Relaxed point defects in Lu2Mo4O15 (P21/c)

Each is one defect in a periodic cell, named by the atoms that it adds and removes. Nearby atoms may have rearranged, and its site needn't be the most stable one. Unless it was free, the lattice is the bulk crystal's, which may come from another functional.

One interstitial Ga atom (GaLu8Mo16O60, charge +3), loosely relaxed in r2SCAN:
85
Lattice="-4.0483 0 -10.1052 6.7438 -9.4864 -0.008 -6.7438 -9.4864 0.008" pbc="T T T"
Mo -0.168 -6.895 -10.051
Ga -3.974 -14.558 -10.034
O 2.675 -9.445 -10.01
Mo -6.803 -7.055 -9.955
O -2.577 -13.313 -9.495
O -2.482 -3.296 -9.283
O -1.274 -5.919 -9.167
O -6.914 -11.156 -9.112
O -3.473 -16.095 -8.982
O -6.019 -8.337 -8.978
O 0.582 -8.049 -8.968
O -0.47 -11.305 -8.892
O -7.582 -5.923 -8.857
Mo -3.546 -17.908 -8.599
Mo -3.685 -8.596 -8.555
O -3.767 -6.855 -8.573
O -1.984 -8.913 -8.355
O -4.801 -13.99 -8.285
O -8.661 -8.862 -8.237
O -5.002 -4.444 -7.881
Lu -2.796 -4.962 -7.839
Lu -2.369 -14.484 -7.525
Lu -0.025 -9.636 -7.392
Lu -6.689 -9.776 -7.331
O -4.449 -9.317 -7.16
O 2.276 -8.919 -7.24
O -0.636 -4.295 -7.129
Mo -5.72 -13.411 -6.823
O -0.625 -13.595 -6.619
O -5.745 -11.701 -6.595
O 1.067 -11.444 -6.563
Mo 1.079 -13.182 -6.466
O -3.35 -12.922 -6.278
O -1.646 -10.558 -6.185
O -3.377 -3.484 -6.201
O -2.538 -16.063 -6.097
O -8.292 -10.733 -6.122
O -2.582 -6.279 -6.06
O -0.346 -8.047 -5.937
O -6.988 -8.179 -5.785
O 1.352 -4.925 -5.309
Mo -2.618 -11.643 -5.229
Mo -2.496 -2.329 -5.139
Mo -1.528 -7.172 -4.974
Mo -1.452 -16.786 -4.884
O 1.367 -14.002 -4.756
O -3.833 -10.781 -4.31
O 3.072 -10.932 -4.192
O -1.546 -12.403 -4.05
O -1.458 -3.231 -4.05
O -2.482 -8.25 -3.985
O -0.693 -15.5 -3.866
O 4.342 -8.377 -3.912
O -0.67 -6.012 -3.906
O 1.678 -7.494 -3.591
O -5.031 -7.292 -3.58
Mo 1.666 -5.757 -3.622
O -3.383 -14.827 -3.418
Mo -5.078 -5.599 -3.279
O 0.449 -9.939 -2.905
O -6.334 -9.646 -2.934
O -3.428 -5.227 -2.945
Lu -4.075 -9.198 -2.753
Lu 2.691 -9.348 -2.746
Lu -1.593 -13.906 -2.516
Lu -1.257 -4.551 -2.264
O 0.949 -5.05 -2.199
O -2.139 -10.052 -1.861
O 0.724 -14.609 -1.781
O 4.703 -10.02 -1.748
Mo -0.489 -10.503 -1.553
O -0.303 -2.635 -1.571
Mo -0.351 -0.897 -1.558
O -0.502 -12.267 -1.348
O -3.151 -13.036 -1.192
O 2.113 -10.964 -1.179
O 3.005 -7.751 -1.179
O -4.792 -10.652 -1.124
O -3.93 -7.776 -0.961
O -2.791 -3.595 -0.918
O -1.567 -6.216 -0.824
O -1.544 -15.278 -0.665
Mo 2.772 -12.153 -0.077
Mo -3.991 -11.918 -0.129
O 0.038 -9.567 -0.055

One interstitial Ga atom (GaLu8Mo16O60, charge +1), relaxed in r2SCAN:
85
Lattice="-4.0483 0 -10.1052 6.7438 -9.4864 -0.008 -6.7438 -9.4864 0.008" pbc="T T T"
Mo -6.875 -7.07 -10.031
Mo -0.15 -7.039 -10.037
O -2.431 -3.273 -9.286
O -2.374 -12.814 -9.242
O -6.903 -11.068 -9.088
O -0.048 -11.104 -9.118
O -7.831 -5.953 -9.072
O -1.119 -5.909 -9.115
Ga -4.219 -11.803 -8.951
O -6.054 -8.248 -8.955
O 0.635 -8.198 -8.928
O -3.721 -16.297 -8.56
Mo -3.713 -8.625 -8.58
O -3.63 -6.895 -8.628
Mo -3.667 -18.045 -8.517
O -2.052 -9.106 -8.348
O -8.726 -8.922 -8.237
O -4.864 -13.709 -8.134
O -4.932 -4.494 -8.058
Lu -2.714 -4.965 -7.888
Lu -2.609 -14.529 -7.772
Lu -0.008 -9.706 -7.353
Lu -6.749 -9.669 -7.312
O 2.234 -9.232 -7.154
O -4.518 -9.142 -7.114
O -0.68 -4.246 -6.968
O -0.673 -13.754 -6.891
Mo 1.003 -13.324 -6.66
Mo -5.777 -13.332 -6.622
O 0.979 -11.588 -6.583
O -5.762 -11.608 -6.5
O -3.342 -3.449 -6.293
O -3.294 -12.961 -6.233
O -8.304 -10.67 -6.104
O -1.576 -10.656 -6.081
O -2.571 -6.241 -6.089
O -2.574 -15.836 -6.009
O -0.358 -8.025 -5.978
O -7.033 -8.016 -5.872
Mo -2.502 -2.329 -5.182
O -5.351 -14.305 -5.105
Mo -2.525 -11.773 -5.132
Mo -1.536 -7.156 -5.002
O -5.35 -4.713 -5.05
Mo -1.476 -16.654 -4.898
O -3.784 -10.913 -4.269
O 3.063 -10.97 -4.205
O -2.533 -8.271 -4.1
O -1.426 -3.22 -4.106
O -2.4 -17.795 -3.949
O -1.476 -12.546 -3.931
O -0.669 -6.06 -3.885
O -0.672 -15.451 -3.846
O 1.733 -7.44 -3.565
O -5.079 -7.326 -3.5
Mo 1.77 -5.704 -3.487
Mo -5.006 -5.589 -3.441
O -3.303 -14.788 -3.202
O -3.319 -5.251 -3.182
O 0.516 -9.902 -3.101
O -6.327 -9.745 -3
Lu -4.109 -9.235 -2.852
Lu 2.732 -9.304 -2.793
Lu -1.291 -4.548 -2.312
Lu -1.336 -13.971 -2.237
O 0.905 -14.35 -2.083
O -2.112 -9.995 -2.054
O 0.931 -5.042 -2.108
O 4.691 -10.048 -1.838
Mo -0.447 -10.317 -1.709
Mo -0.367 -0.917 -1.591
O -0.331 -2.658 -1.529
O -0.432 -12.023 -1.157
O 2.124 -10.816 -1.175
O -4.719 -10.73 -1.212
O 2.867 -7.908 -1.059
O -2.969 -13.033 -1.046
O -3.874 -7.921 -1.048
O -2.869 -3.602 -1.045
O -1.63 -6.199 -0.863
O -1.625 -15.65 -0.842
O -0.013 -9.253 -0.293
Mo 2.947 -11.959 -0.119
Mo -3.93 -11.901 -0.12
O 0.009 -18.943 -0.007

One interstitial Ga atom (GaLu8Mo16O60, charge -1), loosely relaxed in r2SCAN:
85
Lattice="-4.0483 0 -10.1052 6.7438 -9.4864 -0.008 -6.7438 -9.4864 0.008" pbc="T T T"
Mo -6.85 -7.004 -9.992
Mo -0.119 -7.037 -9.981
O -4.072 -0.258 -9.927
O -1.41 -15.46 -9.349
O -2.41 -12.797 -9.27
O -2.339 -3.29 -9.218
O -0.147 -11.095 -9.089
O -6.857 -10.993 -9.079
O -1.048 -5.901 -9.05
O 0.674 -8.216 -8.912
O -6.094 -8.057 -8.778
O -3.582 -6.859 -8.642
Mo -3.642 -8.601 -8.529
Mo -3.689 -18.095 -8.421
O -1.962 -9.042 -8.272
O -3.777 -16.329 -8.239
O -8.714 -8.915 -8.198
O -4.893 -4.553 -8.068
O -4.949 -13.911 -8.023
Lu -2.702 -14.441 -7.776
Lu -2.694 -4.97 -7.824
Lu -0.007 -9.757 -7.316
Lu -6.744 -9.677 -7.293
O -0.699 -13.795 -7.063
O 2.224 -9.375 -7.091
O -4.494 -9.259 -7.14
O -0.726 -4.218 -6.888
Mo 0.98 -13.368 -6.697
Mo -5.789 -13.298 -6.613
O -5.803 -11.558 -6.486
O 0.901 -11.63 -6.525
O -3.337 -12.893 -6.276
O -3.391 -3.449 -6.261
O -8.353 -10.644 -6.081
O -2.55 -6.328 -6.06
O -1.59 -10.614 -6.017
O -2.465 -15.697 -5.93
O -7.019 -8.019 -5.854
O -0.279 -8.034 -5.939
Mo -2.561 -2.3 -5.168
Mo -2.537 -11.788 -5.137
O -5.447 -4.8 -5.088
O -5.348 -14.213 -5.037
Mo -1.48 -7.201 -4.963
Mo -1.453 -16.662 -4.872
O -3.778 -10.994 -4.181
O 3 -10.943 -4.183
O -1.477 -12.701 -4.061
O -1.484 -3.174 -4.085
O -2.424 -8.352 -4.044
O 4.308 -8.326 -3.999
O -0.67 -6.051 -3.86
O -0.61 -15.57 -3.714
O -4.918 -7.413 -3.587
O 1.766 -7.393 -3.575
Mo -5.001 -5.674 -3.511
Mo 1.761 -5.651 -3.458
O -3.32 -5.239 -3.214
O -3.298 -14.754 -3.122
O 0.477 -9.701 -2.987
O -6.272 -9.628 -2.805
Lu -4.008 -9.325 -2.788
Lu 2.713 -9.271 -2.768
Lu -1.338 -13.975 -2.264
Lu -1.351 -4.512 -2.308
O 0.897 -5.004 -2.083
O 0.947 -14.641 -1.936
O -2.039 -10.107 -1.932
O 4.661 -10.013 -1.793
Mo -0.34 -10.416 -1.609
O -0.293 -12.171 -1.528
O -0.374 -2.681 -1.529
Mo -0.398 -0.933 -1.496
O -4.662 -10.825 -1.199
O 2.007 -10.739 -1.173
O 3.781 -13.039 -1.074
O -3.706 -7.977 -1.052
O -2.864 -13.076 -0.954
O 2.879 -7.857 -1.017
O -1.513 -15.676 -0.782
O -1.611 -6.099 -0.796
Ga 0.724 -16.333 -0.74
Mo -3.84 -11.92 -0.065
Mo 2.834 -11.927 -0.11
O -0.067 -9.46 -0.011

One interstitial Ga atom (GaLu8Mo16O60, atomic moments summing to 0.9 μB), loosely relaxed in r2SCAN:
85
Lattice="-4.0483 0 -10.1052 6.7438 -9.4864 -0.008 -6.7438 -9.4864 0.008" pbc="T T T"
Mo -0.142 -7.055 -10.05
Mo -6.896 -7.083 -10.009
O -2.454 -3.283 -9.292
O -2.33 -12.819 -9.249
O -6.943 -11.058 -9.091
O -0.046 -11.086 -9.138
O -1.114 -5.923 -9.143
O -6.049 -8.272 -8.957
O -7.853 -5.974 -9.045
Ga -4.211 -11.779 -8.885
O 0.635 -8.212 -8.932
O -3.61 -6.898 -8.687
Mo -3.701 -8.63 -8.596
Mo -3.667 -18.049 -8.502
O -3.741 -16.302 -8.545
O -2.038 -9.104 -8.367
O -4.758 -13.574 -8.184
O -8.729 -8.92 -8.219
O -4.93 -4.507 -8.059
Lu -2.678 -4.972 -7.875
Lu -2.672 -14.504 -7.762
Lu -0.02 -9.707 -7.356
Lu -6.704 -9.698 -7.29
O 2.229 -9.237 -7.143
O -4.485 -9.048 -7.093
O -0.671 -13.754 -6.895
O -0.739 -4.29 -6.935
Mo 1.002 -13.329 -6.668
Mo -5.808 -13.292 -6.617
O 0.978 -11.59 -6.606
O -5.692 -11.525 -6.515
O -3.361 -3.449 -6.293
O -3.246 -12.99 -6.145
O -8.306 -10.666 -6.1
O -1.581 -10.663 -6.084
O -2.655 -6.279 -6.088
O -2.548 -15.859 -6.028
O -0.39 -8.023 -6.007
O -7.014 -8.034 -5.853
Mo -2.495 -2.34 -5.19
Mo -2.5 -11.773 -5.09
O 1.39 -4.892 -5.115
Mo -1.579 -7.174 -5.021
O -5.357 -4.712 -5.048
Mo -1.464 -16.662 -4.895
O 3.072 -10.972 -4.213
O -3.766 -10.925 -4.223
O -2.55 -8.308 -4.109
O -1.428 -3.218 -4.094
O -2.389 -17.804 -3.949
O -1.419 -12.514 -3.89
O -0.742 -6.083 -3.897
O -0.658 -15.452 -3.847
O 1.721 -7.461 -3.601
O -5.076 -7.321 -3.473
Mo 1.811 -5.704 -3.527
Mo -5.013 -5.582 -3.436
O -3.255 -14.778 -3.216
O -3.332 -5.237 -3.18
O 0.494 -9.94 -3.127
O -6.333 -9.733 -2.995
Lu 2.702 -9.291 -2.822
Lu -4.109 -9.242 -2.834
Lu -1.263 -4.56 -2.32
Lu -1.344 -13.972 -2.229
O 0.912 -5.047 -2.152
O 0.905 -14.337 -2.075
O -2.114 -9.972 -2.021
O 4.684 -10.036 -1.834
Mo -0.444 -10.31 -1.702
Mo -0.376 -0.909 -1.588
O -0.339 -2.647 -1.527
O 2.102 -10.818 -1.198
O -4.728 -10.746 -1.22
O -0.448 -12.004 -1.127
O 2.879 -7.921 -1.075
O -2.853 -3.588 -1.059
O -2.972 -13.047 -1.032
O -3.906 -7.937 -1.015
O -1.673 -6.199 -0.86
O -1.607 -15.672 -0.85
O 0.021 -9.17 -0.369
Mo -3.943 -11.915 -0.118
Mo 2.951 -11.948 -0.138
O 0.015 -18.947 0.001

One interstitial Ga atom (GaLu8Mo16O60, charge +2, atomic moments summing to 0.7 μB), loosely relaxed in r2SCAN:
85
Lattice="-4.0483 0 -10.1052 6.7438 -9.4864 -0.008 -6.7438 -9.4864 0.008" pbc="T T T"
Mo -6.875 -7.04 -10.022
Mo -0.16 -7.045 -10.022
O -2.565 -12.727 -9.249
Ga -4.506 -12.064 -9.232
O -2.287 -3.184 -9.173
O -6.497 -11.232 -9.122
O -0.165 -11.079 -9.112
O -7.83 -5.894 -9.092
O -1.138 -5.917 -9.1
O -6.058 -8.228 -8.948
O 0.661 -8.184 -8.917
O -3.67 -16.307 -8.567
Mo -3.689 -8.591 -8.594
O -3.689 -6.861 -8.556
Mo -3.635 -18.055 -8.527
O -2.02 -9.01 -8.358
O -8.691 -8.993 -8.298
O -4.9 -13.666 -8.191
O -4.916 -4.44 -8.075
Lu -2.704 -4.948 -7.858
Lu -2.609 -14.499 -7.779
Lu -6.742 -9.679 -7.32
Lu 0.008 -9.679 -7.343
O -4.49 -9.314 -7.217
O 2.272 -9.218 -7.156
O -0.683 -13.69 -6.931
O -0.652 -4.231 -6.933
Mo 1.003 -13.291 -6.678
Mo -5.757 -13.303 -6.589
O 1.001 -11.557 -6.595
O -5.79 -11.597 -6.382
O -3.339 -3.457 -6.266
O -3.347 -12.975 -6.21
O -2.54 -15.855 -6.063
O -8.312 -10.677 -6.133
O -1.591 -10.674 -6.129
O -2.551 -6.235 -6.073
O -6.998 -8.052 -5.886
O -0.344 -8.024 -5.942
Mo -2.508 -2.313 -5.175
Mo -2.531 -11.768 -5.147
O 1.378 -4.83 -5.117
O -5.371 -4.714 -5.078
Mo -1.515 -7.137 -4.977
Mo -1.467 -16.685 -4.941
O -3.75 -10.874 -4.268
O 3.042 -10.944 -4.228
O -2.509 -8.242 -4.06
O -1.435 -3.172 -4.067
O -2.412 -17.806 -3.994
O -0.685 -15.479 -3.882
O -1.474 -12.519 -3.931
O -0.656 -6.019 -3.868
O 1.692 -7.449 -3.529
O -5.066 -7.311 -3.511
Mo 1.724 -5.711 -3.472
Mo -5.006 -5.571 -3.463
O -3.336 -14.808 -3.229
O -3.329 -5.209 -3.178
O 0.493 -9.904 -3.111
O -6.277 -9.783 -2.95
Lu 2.739 -9.292 -2.808
Lu -4.097 -9.205 -2.835
Lu -1.375 -14.033 -2.31
Lu -1.314 -4.517 -2.283
O 0.869 -14.337 -2.125
O 0.921 -5.035 -2.081
O -2.072 -9.98 -2.037
O 4.677 -10.055 -1.864
Mo -0.425 -10.343 -1.714
Mo -0.391 -0.923 -1.571
O -0.325 -2.659 -1.455
O 2.075 -10.836 -1.235
O -3.012 -13.093 -1.076
O -0.489 -12.086 -1.092
O -4.586 -10.705 -1.113
O -3.87 -7.897 -1.039
O 2.865 -7.933 -1.037
O -2.93 -3.608 -0.975
O -1.622 -6.192 -0.861
O -1.65 -15.643 -0.836
O 0.001 -9.361 -0.235
Mo -3.801 -11.906 -0.086
Mo 2.85 -11.949 -0.109
O 0.001 -18.95 -0.01
